Relaxed structures from a DFT study of atomic O adsorbed on Rh(111) precovered with 1.3 acac per nm²

They can include metastable forms and reference structures, such as a clean host or a free molecule. Learned potentials proposed many of the starting structures, and made any amorphous part.

A slab (C10H14O5Rh100), relaxed in rev-vdW-DF2 with the first 50 atoms held:
129
Lattice="13.4753 0 0 -6.7377 11.67 0 0 0 25" pbc="T T F"
Rh 0 1.556 6
Rh 2.695 1.556 6
Rh 5.39 1.556 6
Rh 8.085 1.556 6
Rh 10.78 1.556 6
Rh -1.347 3.89 6
Rh 1.348 3.89 6
Rh 4.043 3.89 6
Rh 6.738 3.89 6
Rh 9.433 3.89 6
Rh -2.695 6.224 6
Rh 0 6.224 6
Rh 2.695 6.224 6
Rh 5.39 6.224 6
Rh 8.085 6.224 6
Rh -4.043 8.558 6
Rh -1.347 8.558 6
Rh 1.348 8.558 6
Rh 4.043 8.558 6
Rh 6.738 8.558 6
Rh -5.39 10.892 6
Rh -2.695 10.892 6
Rh 0 10.892 6
Rh 2.695 10.892 6
Rh 5.39 10.892 6
Rh 1.348 0.778 8.2
Rh 4.043 0.778 8.2
Rh 6.738 0.778 8.2
Rh 9.433 0.778 8.2
Rh 12.128 0.778 8.2
Rh 0 3.112 8.2
Rh 2.695 3.112 8.2
Rh 5.39 3.112 8.2
Rh 8.085 3.112 8.2
Rh 10.78 3.112 8.2
Rh -1.347 5.446 8.2
Rh 1.348 5.446 8.2
Rh 4.043 5.446 8.2
Rh 6.738 5.446 8.2
Rh 9.433 5.446 8.2
Rh -2.695 7.78 8.2
Rh 0 7.78 8.2
Rh 2.695 7.78 8.2
Rh 5.39 7.78 8.2
Rh 8.085 7.78 8.2
Rh -4.043 10.114 8.2
Rh -1.347 10.114 8.2
Rh 1.348 10.114 8.2
Rh 4.043 10.114 8.2
Rh 6.738 10.114 8.2
Rh 5.388 0 10.342
Rh 9.438 2.332 10.35
Rh 2.686 4.665 10.343
Rh 2.699 9.334 10.326
Rh 0.007 0.009 10.367
Rh 2.688 0.004 10.352
Rh 10.788 -0.001 10.365
Rh 1.321 2.343 10.394
Rh 4.035 2.332 10.351
Rh 6.714 2.316 10.402
Rh -1.34 2.353 10.423
Rh -2.687 4.666 10.37
Rh -0.007 4.674 10.361
Rh 5.391 4.668 10.353
Rh 8.087 4.664 10.357
Rh -4.028 7.006 10.388
Rh -1.365 6.993 10.364
Rh 1.345 7.007 10.365
Rh 4.01 6.991 10.413
Rh 6.74 7.006 10.353
Rh 0.006 9.33 10.361
Rh 5.383 9.334 10.366
Rh -5.394 9.36 10.393
Rh -2.7 9.354 10.392
Rh 1.358 11.662 10.362
Rh 8.108 1.546 12.527
Rh 10.76 1.541 12.53
Rh 2.71 1.562 12.532
Rh 1.414 3.871 12.528
Rh 4.101 3.893 12.504
Rh 6.745 3.885 12.532
Rh 9.411 3.876 12.51
Rh 5.417 6.228 12.532
Rh 8.074 6.217 12.524
Rh 6.736 8.542 12.531
Rh -4.044 8.561 12.525
Rh -1.321 8.554 12.519
Rh -2.634 10.857 12.547
Rh 0.015 10.896 12.498
Rh 5.407 10.889 12.504
Rh 5.395 1.532 12.602
Rh 0.008 1.563 12.584
Rh -2.703 6.233 12.604
Rh 2.696 6.159 12.595
Rh 0.003 6.263 12.556
Rh 4.083 8.526 12.612
Rh 1.339 8.566 12.592
Rh 2.711 10.928 12.614
Rh -1.351 3.91 12.687
Rh -5.375 10.891 12.718
O 2.717 9.332 13.815
O 4.381 0.426 14.258
O 1.687 5.076 14.266
C 3.109 0.934 14.494
C 0.412 5.577 14.502
O 0.146 1.225 14.609
C -0.58 4.466 14.634
O -2.561 5.847 14.609
C -4.626 11.499 14.661
C 0.704 0.047 14.83
C -1.989 4.674 14.813
H -0.176 3.537 15.057
H -4.218 10.59 15.123
H 3.824 2.846 15.204
H 9.65 3.608 15.205
H 5.589 10.675 15.207
H 1.137 7.45 15.306
C 3.1 2.069 15.493
C 0.382 6.684 15.532
H 2.103 2.52 15.565
H 11.141 2.678 15.594
C 10.677 3.674 15.601
H -0.612 7.149 15.573
H 7.056 9.738 15.645
C 6.609 10.741 15.621
H 3.392 1.675 16.484
H 0.612 6.251 16.524
H 10.606 4.031 16.643
H 6.521 11.121 16.655

A slab (C10H14O5Rh100), relaxed in rev-vdW-DF2 with the first 50 atoms held:
129
Lattice="13.4753 0 0 -6.7377 11.67 0 0 0 25" pbc="T T F"
Rh 0 1.556 6
Rh 2.695 1.556 6
Rh 5.39 1.556 6
Rh 8.085 1.556 6
Rh 10.78 1.556 6
Rh -1.347 3.89 6
Rh 1.348 3.89 6
Rh 4.043 3.89 6
Rh 6.738 3.89 6
Rh 9.433 3.89 6
Rh -2.695 6.224 6
Rh 0 6.224 6
Rh 2.695 6.224 6
Rh 5.39 6.224 6
Rh 8.085 6.224 6
Rh -4.043 8.558 6
Rh -1.347 8.558 6
Rh 1.348 8.558 6
Rh 4.043 8.558 6
Rh 6.738 8.558 6
Rh -5.39 10.892 6
Rh -2.695 10.892 6
Rh 0 10.892 6
Rh 2.695 10.892 6
Rh 5.39 10.892 6
Rh 1.348 0.778 8.2
Rh 4.043 0.778 8.2
Rh 6.738 0.778 8.2
Rh 9.433 0.778 8.2
Rh 12.128 0.778 8.2
Rh 0 3.112 8.2
Rh 2.695 3.112 8.2
Rh 5.39 3.112 8.2
Rh 8.085 3.112 8.2
Rh 10.78 3.112 8.2
Rh -1.347 5.446 8.2
Rh 1.348 5.446 8.2
Rh 4.043 5.446 8.2
Rh 6.738 5.446 8.2
Rh 9.433 5.446 8.2
Rh -2.695 7.78 8.2
Rh 0 7.78 8.2
Rh 2.695 7.78 8.2
Rh 5.39 7.78 8.2
Rh 8.085 7.78 8.2
Rh -4.043 10.114 8.2
Rh -1.347 10.114 8.2
Rh 1.348 10.114 8.2
Rh 4.043 10.114 8.2
Rh 6.738 10.114 8.2
Rh 4.037 2.328 10.345
Rh 1.35 6.999 10.348
Rh -0.004 9.336 10.349
Rh 2.699 9.339 10.349
Rh 5.393 9.341 10.349
Rh 10.791 0.007 10.353
Rh -1.334 2.333 10.377
Rh 1.341 2.302 10.398
Rh 6.71 2.317 10.399
Rh 9.433 2.335 10.355
Rh -2.672 4.653 10.388
Rh 0.004 4.657 10.355
Rh 2.693 4.666 10.357
Rh 5.386 4.675 10.353
Rh 8.09 4.67 10.352
Rh -4.034 7.012 10.387
Rh -1.333 6.985 10.386
Rh 4.013 7.005 10.416
Rh 6.735 7.007 10.354
Rh -5.389 9.344 10.37
Rh -2.713 9.323 10.364
Rh -6.727 11.665 10.437
Rh -4.045 11.661 10.358
Rh -1.348 11.665 10.353
Rh 1.359 11.669 10.373
Rh 2.725 1.631 12.533
Rh 8.082 1.554 12.524
Rh 10.746 1.606 12.517
Rh 1.36 3.902 12.534
Rh 4.076 3.932 12.507
Rh 6.75 3.912 12.53
Rh 9.416 3.9 12.526
Rh -2.689 6.219 12.519
Rh 5.382 6.239 12.528
Rh 8.076 6.205 12.524
Rh 6.75 8.52 12.51
Rh -1.346 8.58 12.513
Rh 1.312 8.587 12.508
Rh -2.664 10.877 12.542
Rh 0.031 10.897 12.512
Rh 0.001 1.554 12.581
Rh 5.378 1.573 12.61
Rh -0.002 6.296 12.556
Rh 2.677 6.261 12.603
Rh -4.03 8.548 12.602
Rh 4.042 8.559 12.615
Rh 2.681 10.918 12.617
Rh 5.384 10.899 12.593
Rh -1.338 3.902 12.725
Rh -5.378 10.88 12.674
O 4.035 10.126 13.856
O 3.914 1.241 14.261
O 1.209 5.922 14.26
C 1.021 4.566 14.496
C -3.041 11.559 14.491
O -0.196 1.852 14.607
O -4.313 8.859 14.608
C -4.501 11.265 14.628
C -0.433 4.249 14.665
C -0.944 2.919 14.831
C -5.033 9.945 14.815
H 1.639 0.416 15.046
H -1.018 5.056 15.128
H 10.71 1.824 15.204
H 3.038 4.236 15.199
H 6.585 8.908 15.19
H -1.046 11.2 15.239
C 2.005 3.995 15.493
C -2.087 10.96 15.502
C 11.272 2.676 15.623
H 1.899 2.906 15.567
C 7.169 9.752 15.597
H -2.211 9.871 15.555
H 6.546 10.656 15.604
H 10.622 3.56 15.654
H 1.814 4.447 16.484
H -2.301 11.394 16.497
H 7.44 9.488 16.635
H 11.56 2.402 16.653

A slab (C10H14O5Rh100), relaxed in rev-vdW-DF2 with the first 50 atoms held:
129
Lattice="13.4753 0 0 -6.7377 11.67 0 0 0 25" pbc="T T F"
Rh 0 1.556 6
Rh 2.695 1.556 6
Rh 5.39 1.556 6
Rh 8.085 1.556 6
Rh 10.78 1.556 6
Rh -1.347 3.89 6
Rh 1.348 3.89 6
Rh 4.043 3.89 6
Rh 6.738 3.89 6
Rh 9.433 3.89 6
Rh -2.695 6.224 6
Rh 0 6.224 6
Rh 2.695 6.224 6
Rh 5.39 6.224 6
Rh 8.085 6.224 6
Rh -4.043 8.558 6
Rh -1.347 8.558 6
Rh 1.348 8.558 6
Rh 4.043 8.558 6
Rh 6.738 8.558 6
Rh -5.39 10.892 6
Rh -2.695 10.892 6
Rh 0 10.892 6
Rh 2.695 10.892 6
Rh 5.39 10.892 6
Rh 1.348 0.778 8.2
Rh 4.043 0.778 8.2
Rh 6.738 0.778 8.2
Rh 9.433 0.778 8.2
Rh 12.128 0.778 8.2
Rh 0 3.112 8.2
Rh 2.695 3.112 8.2
Rh 5.39 3.112 8.2
Rh 8.085 3.112 8.2
Rh 10.78 3.112 8.2
Rh -1.347 5.446 8.2
Rh 1.348 5.446 8.2
Rh 4.043 5.446 8.2
Rh 6.738 5.446 8.2
Rh 9.433 5.446 8.2
Rh -2.695 7.78 8.2
Rh 0 7.78 8.2
Rh 2.695 7.78 8.2
Rh 5.39 7.78 8.2
Rh 8.085 7.78 8.2
Rh -4.043 10.114 8.2
Rh -1.347 10.114 8.2
Rh 1.348 10.114 8.2
Rh 4.043 10.114 8.2
Rh 6.738 10.114 8.2
Rh 1.342 2.333 10.347
Rh 4.046 2.338 10.346
Rh 2.693 4.677 10.348
Rh -1.352 6.997 10.346
Rh 2.698 9.337 10.325
Rh -4.042 11.665 10.345
Rh 10.785 0.005 10.403
Rh 6.745 2.337 10.353
Rh 9.437 2.338 10.37
Rh 12.109 2.32 10.367
Rh -0.004 4.665 10.354
Rh 5.402 4.679 10.357
Rh 8.108 4.667 10.42
Rh 10.782 4.66 10.357
Rh 1.321 6.998 10.414
Rh 4.037 7.012 10.367
Rh 6.748 7.004 10.377
Rh 9.428 6.975 10.395
Rh -2.697 9.327 10.355
Rh 0.008 9.337 10.363
Rh 5.403 9.322 10.407
Rh 8.088 9.324 10.356
Rh -6.725 11.651 10.381
Rh -1.375 11.656 10.391
Rh 1.352 11.667 10.366
Rh 8.06 1.543 12.516
Rh 0.014 1.585 12.512
Rh 2.707 1.613 12.508
Rh 5.386 1.582 12.523
Rh -1.318 3.879 12.543
Rh 1.368 3.889 12.511
Rh 4.054 3.899 12.525
Rh 6.72 3.881 12.524
Rh 2.683 6.182 12.522
Rh 5.355 6.222 12.52
Rh -2.673 6.292 12.534
Rh -4.027 8.568 12.531
Rh -1.314 8.602 12.509
Rh -0.041 10.921 12.521
Rh 5.434 10.913 12.519
Rh 10.786 1.547 12.606
Rh -0.014 6.239 12.612
Rh 8.094 6.223 12.582
Rh 4.058 8.545 12.601
Rh 1.331 8.563 12.611
Rh -2.718 10.919 12.606
Rh 2.685 10.916 12.602
Rh -5.382 10.976 12.555
Rh 9.449 3.883 12.692
Rh 6.746 8.565 12.715
O 2.707 9.342 13.826
O -1.471 5.919 14.262
O -4.172 10.592 14.253
C -1.685 4.566 14.493
C -4.364 9.233 14.489
O 10.536 1.87 14.612
C 10.331 4.273 14.634
O 7.885 6.519 14.61
C 7.657 8.92 14.657
C 9.804 2.95 14.815
C 7.143 7.591 14.83
H 9.734 5.091 15.061
H 7.071 9.728 15.116
H 7.973 1.883 15.22
H 0.31 4.214 15.242
H 5.319 6.508 15.215
H -2.349 8.907 15.198
C -0.73 3.97 15.504
C -3.383 8.664 15.49
C 8.536 2.748 15.607
H -0.849 2.88 15.554
H 7.899 3.642 15.591
C 5.884 7.361 15.627
H -3.484 7.575 15.563
H 5.236 8.246 15.65
H -0.947 4.4 16.499
H -3.576 9.114 16.481
H 8.814 2.521 16.651
H 6.174 7.097 16.66

A slab (C10H14O5Rh100), relaxed in rev-vdW-DF2 with the first 50 atoms held:
129
Lattice="13.4753 0 0 -6.7377 11.67 0 0 0 25" pbc="T T F"
Rh 0 1.556 6
Rh 2.695 1.556 6
Rh 5.39 1.556 6
Rh 8.085 1.556 6
Rh 10.78 1.556 6
Rh -1.347 3.89 6
Rh 1.348 3.89 6
Rh 4.043 3.89 6
Rh 6.738 3.89 6
Rh 9.433 3.89 6
Rh -2.695 6.224 6
Rh 0 6.224 6
Rh 2.695 6.224 6
Rh 5.39 6.224 6
Rh 8.085 6.224 6
Rh -4.043 8.558 6
Rh -1.347 8.558 6
Rh 1.348 8.558 6
Rh 4.043 8.558 6
Rh 6.738 8.558 6
Rh -5.39 10.892 6
Rh -2.695 10.892 6
Rh 0 10.892 6
Rh 2.695 10.892 6
Rh 5.39 10.892 6
Rh 1.348 0.778 8.2
Rh 4.043 0.778 8.2
Rh 6.738 0.778 8.2
Rh 9.433 0.778 8.2
Rh 12.128 0.778 8.2
Rh 0 3.112 8.2
Rh 2.695 3.112 8.2
Rh 5.39 3.112 8.2
Rh 8.085 3.112 8.2
Rh 10.78 3.112 8.2
Rh -1.347 5.446 8.2
Rh 1.348 5.446 8.2
Rh 4.043 5.446 8.2
Rh 6.738 5.446 8.2
Rh 9.433 5.446 8.2
Rh -2.695 7.78 8.2
Rh 0 7.78 8.2
Rh 2.695 7.78 8.2
Rh 5.39 7.78 8.2
Rh 8.085 7.78 8.2
Rh -4.043 10.114 8.2
Rh -1.347 10.114 8.2
Rh 1.348 10.114 8.2
Rh 4.043 10.114 8.2
Rh 6.738 10.114 8.2
Rh 0.005 0.006 10.347
Rh 6.735 2.33 10.35
Rh 5.386 4.667 10.348
Rh -5.389 9.339 10.346
Rh 2.695 9.332 10.349
Rh 2.691 0.001 10.395
Rh 8.085 -0.001 10.352
Rh -1.336 2.34 10.357
Rh 1.371 2.333 10.422
Rh 4.041 2.324 10.358
Rh 9.433 2.336 10.354
Rh 2.692 4.642 10.394
Rh 0.013 4.669 10.376
Rh 8.053 4.66 10.398
Rh 10.778 4.67 10.352
Rh -4.037 7.005 10.354
Rh -1.324 6.986 10.389
Rh 1.349 6.993 10.356
Rh 4.037 6.994 10.354
Rh 6.734 7.021 10.373
Rh -2.688 9.348 10.389
Rh 0.015 9.321 10.385
Rh 5.364 9.323 10.392
Rh -1.367 11.656 10.364
Rh 4.058 11.666 10.368
Rh 5.426 1.542 12.537
Rh -0.02 1.6 12.53
Rh 8.106 1.565 12.514
Rh 10.792 1.563 12.524
Rh -1.39 3.888 12.517
Rh 9.422 3.897 12.527
Rh 4.07 3.962 12.534
Rh -2.706 6.217 12.526
Rh 2.702 6.228 12.534
Rh 5.418 6.278 12.508
Rh 8.093 6.251 12.529
Rh -4.01 8.522 12.523
Rh -1.339 8.555 12.52
Rh 0.008 10.913 12.515
Rh 2.713 10.944 12.509
Rh 1.359 3.894 12.584
Rh 6.727 3.899 12.61
Rh 6.735 8.55 12.608
Rh 1.337 8.642 12.558
Rh 3.979 8.556 12.596
Rh -5.408 10.883 12.561
Rh -2.701 10.884 12.603
Rh 5.367 10.924 12.613
Rh 2.704 1.545 12.68
Rh 0.003 6.231 12.72
O 6.715 10.116 13.845
O 5.268 3.576 14.257
O 2.548 8.255 14.261
C 5.061 2.221 14.483
C 2.359 6.896 14.494
C 3.603 1.918 14.623
O 1.15 4.181 14.61
O -2.952 11.183 14.633
C 0.906 6.579 14.661
C 0.4 5.248 14.829
C 3.097 0.598 14.887
H 3.01 2.739 15.05
H 0.319 7.384 15.123
H 7.057 1.881 15.234
H -1.412 4.144 15.216
H 4.374 6.579 15.21
H 5.909 0.539 15.544
C 6.018 1.63 15.494
C 3.34 6.329 15.496
H -5.424 11.215 15.51
C -0.857 5.005 15.624
H 3.242 5.239 15.566
H -1.516 5.883 15.643
H 1.241 1.332 15.724
C 1.886 0.444 15.771
H 5.798 2.059 16.49
H 3.14 6.776 16.488
H -0.566 4.749 16.659
H 2.245 0.33 16.809

A slab (C10H14O4Rh100), relaxed in rev-vdW-DF2 with the first 50 atoms held:
128
Lattice="13.4753 0 0 -6.7377 11.67 0 0 0 25" pbc="T T F"
Rh 0 1.556 6
Rh 2.695 1.556 6
Rh 5.39 1.556 6
Rh 8.085 1.556 6
Rh 10.78 1.556 6
Rh -1.347 3.89 6
Rh 1.348 3.89 6
Rh 4.043 3.89 6
Rh 6.738 3.89 6
Rh 9.433 3.89 6
Rh -2.695 6.224 6
Rh 0 6.224 6
Rh 2.695 6.224 6
Rh 5.39 6.224 6
Rh 8.085 6.224 6
Rh -4.043 8.558 6
Rh -1.347 8.558 6
Rh 1.348 8.558 6
Rh 4.043 8.558 6
Rh 6.738 8.558 6
Rh -5.39 10.892 6
Rh -2.695 10.892 6
Rh 0 10.892 6
Rh 2.695 10.892 6
Rh 5.39 10.892 6
Rh 1.348 0.778 8.2
Rh 4.043 0.778 8.2
Rh 6.738 0.778 8.2
Rh 9.433 0.778 8.2
Rh 12.128 0.778 8.2
Rh 0 3.112 8.2
Rh 2.695 3.112 8.2
Rh 5.39 3.112 8.2
Rh 8.085 3.112 8.2
Rh 10.78 3.112 8.2
Rh -1.347 5.446 8.2
Rh 1.348 5.446 8.2
Rh 4.043 5.446 8.2
Rh 6.738 5.446 8.2
Rh 9.433 5.446 8.2
Rh -2.695 7.78 8.2
Rh 0 7.78 8.2
Rh 2.695 7.78 8.2
Rh 5.39 7.78 8.2
Rh 8.085 7.78 8.2
Rh -4.043 10.114 8.2
Rh -1.347 10.114 8.2
Rh 1.348 10.114 8.2
Rh 4.043 10.114 8.2
Rh 6.738 10.114 8.2
Rh 4.037 2.328 10.348
Rh 1.348 6.998 10.349
Rh 0.023 0 10.421
Rh 8.083 0.006 10.354
Rh 10.791 0.008 10.357
Rh -1.334 2.335 10.378
Rh 1.344 2.307 10.397
Rh 6.707 2.321 10.399
Rh 9.432 2.336 10.356
Rh -2.672 4.652 10.391
Rh 0.003 4.658 10.357
Rh 2.69 4.661 10.355
Rh 5.388 4.67 10.353
Rh 8.092 4.67 10.355
Rh -4.034 7.012 10.39
Rh -1.332 6.985 10.389
Rh 4.014 6.989 10.398
Rh 6.737 7.005 10.355
Rh -5.386 9.342 10.371
Rh -2.713 9.321 10.367
Rh -0.006 9.335 10.352
Rh 2.697 9.34 10.35
Rh 5.394 9.341 10.352
Rh -4.041 11.662 10.358
Rh -1.352 11.664 10.353
Rh 2.722 1.627 12.535
Rh 8.076 1.562 12.528
Rh 10.746 1.55 12.518
Rh 1.361 3.901 12.534
Rh 4.076 3.937 12.507
Rh 6.751 3.911 12.53
Rh 9.423 3.894 12.528
Rh -2.69 6.219 12.524
Rh 5.389 6.232 12.53
Rh 8.074 6.211 12.527
Rh 6.709 8.545 12.514
Rh -1.337 8.579 12.515
Rh 1.359 8.615 12.513
Rh 4.042 8.579 12.525
Rh -2.663 10.878 12.543
Rh 0.024 10.9 12.515
Rh 2.702 10.906 12.527
Rh 5.369 10.882 12.526
Rh 0.006 1.558 12.583
Rh 5.38 1.569 12.611
Rh 0.004 6.306 12.557
Rh 2.679 6.25 12.606
Rh -4.036 8.547 12.603
Rh -1.342 3.898 12.724
Rh -5.375 10.88 12.691
O 3.921 1.247 14.262
O 1.214 5.924 14.258
C 1.022 4.568 14.495
C -3.032 11.564 14.493
O -0.201 1.853 14.608
O -4.304 8.865 14.608
C -4.492 11.272 14.633
C -0.432 4.253 14.662
C -0.946 2.924 14.826
C -5.027 9.952 14.811
H 1.65 0.422 15.058
H -1.017 5.061 15.122
H 10.707 1.835 15.209
H 3.036 4.24 15.209
H 6.602 8.907 15.208
H -1.038 11.202 15.24
C 2.002 3.997 15.496
C -2.079 10.966 15.504
C 11.27 2.689 15.622
H 1.898 2.907 15.567
H 10.622 3.574 15.646
C 7.179 9.76 15.602
H -2.205 9.876 15.557
H 6.554 10.663 15.596
H 1.804 4.445 16.488
H -2.293 11.4 16.498
H 7.454 9.518 16.644
H 11.559 2.424 16.655
